Relaxed structures: CdSe/CdTe on CdSe0.5Te0.5(110)

Each layer is strained to the substrate's lattice, and an alloy is one quasirandom cell.

A superlattice of the two layers (16 Cd, 8 Se and 8 Te atoms), relaxed in r2SCAN:
32
Lattice="4.4703 0 0 0 6.322 0 0 0 35.7934" pbc="T T T"
Se 2.235 4.744 1.038
Cd 0 6.222 1.067
Se 0 1.579 3.136
Cd 2.235 3.072 3.117
Se 2.235 4.741 5.209
Cd 0 6.24 5.226
Se 0 1.586 7.314
Cd 2.235 3.086 7.307
Se 2.235 4.747 9.399
Cd 0 6.247 9.407
Se 0 1.579 11.505
Cd 2.235 3.079 11.487
Se 2.235 4.74 13.578
Cd 0 6.233 13.597
Cd 2.235 3.061 15.647
Se 0 1.583 15.676
Cd 0 0.104 17.879
Te 2.235 4.738 17.916
Te 0 1.576 20.283
Cd 2.235 3.256 20.303
Cd 0 0.087 22.67
Te 2.235 4.736 22.687
Te 0 1.569 25.058
Cd 2.235 3.241 25.066
Cd 0 0.08 27.442
Te 2.235 4.73 27.45
Te 0 1.575 29.82
Cd 2.235 3.248 29.838
Cd 0 0.095 32.205
Te 2.235 4.737 32.225
Te 0 1.577 34.591
Cd 2.235 3.265 34.628
